Relaxed structures from a DFT study of a free-standing (100) film of 4 cation layers cut from monoclinic (P21/c) ZrO2; bare

They can include metastable forms, forms that only their symmetry keeps from distorting, and reference structures, such as a clean host or a free molecule. Many lattices were held, and may come from another functional. Learned potentials proposed many of the starting structures, and made any amorphous part.

A film (16 O and 8 Zr atoms), relaxed in r2SCAN+rVV10:
24
Lattice="5.2336 0 0 0 5.2913 0 0 0 23.3" pbc="T T F"
O 0.963 1.321 6.998
O 1.657 3.967 6.999
Zr 2.251 0.271 8.033
Zr 0.369 2.916 8.033
O 3.868 1.566 8.794
O 3.986 4.212 8.794
O 1.349 1.719 9.476
O 1.272 4.365 9.476
Zr 4.964 0.346 10.243
Zr 2.89 2.992 10.243
O 4.413 2.141 11.269
O 3.442 4.786 11.27
O 0.825 0.308 12.031
O 1.795 2.954 12.03
Zr 0.273 2.1 13.057
Zr 2.348 4.746 13.057
O 3.89 0.728 13.825
O 3.966 3.374 13.824
O 1.37 0.883 14.506
O 1.252 3.528 14.506
Zr 2.988 2.172 15.267
Zr 4.869 4.818 15.267
O 4.277 1.125 16.302
O 3.58 3.771 16.301
